Relaxed surfaces of As2Te3 (R-3m)

Miller indices refer to the conventional cell with roughly a = 4.1 Å, c = 30.7 Å. A slab's termination, or an adsorbate's site, needn't be the most stable one. Unless it was free, the lattice is the bulk crystal's, which may come from another functional.

A (0001) slab (6 As and 9 Te atoms), relaxed in r2SCAN+rVV10 with the first 5 atoms held:
15
Lattice="4.0479 0 0 -2.024 3.5056 0 0 0 41.2284" pbc="T T F"
Te 0 2.337 17.184
As 0 0 18.769
Te 2.024 1.169 20.614
As 0 2.337 22.459
Te 0 0 24.045
Te 0 0 7.16
As 2.024 1.169 8.746
Te 0 2.337 10.59
As 0 0 12.424
Te 2.024 1.169 14.027
Te 2.024 1.169 27.201
As 0 2.337 28.804
Te 0 0 30.638
As 2.024 1.169 32.483
Te 0 2.337 34.068
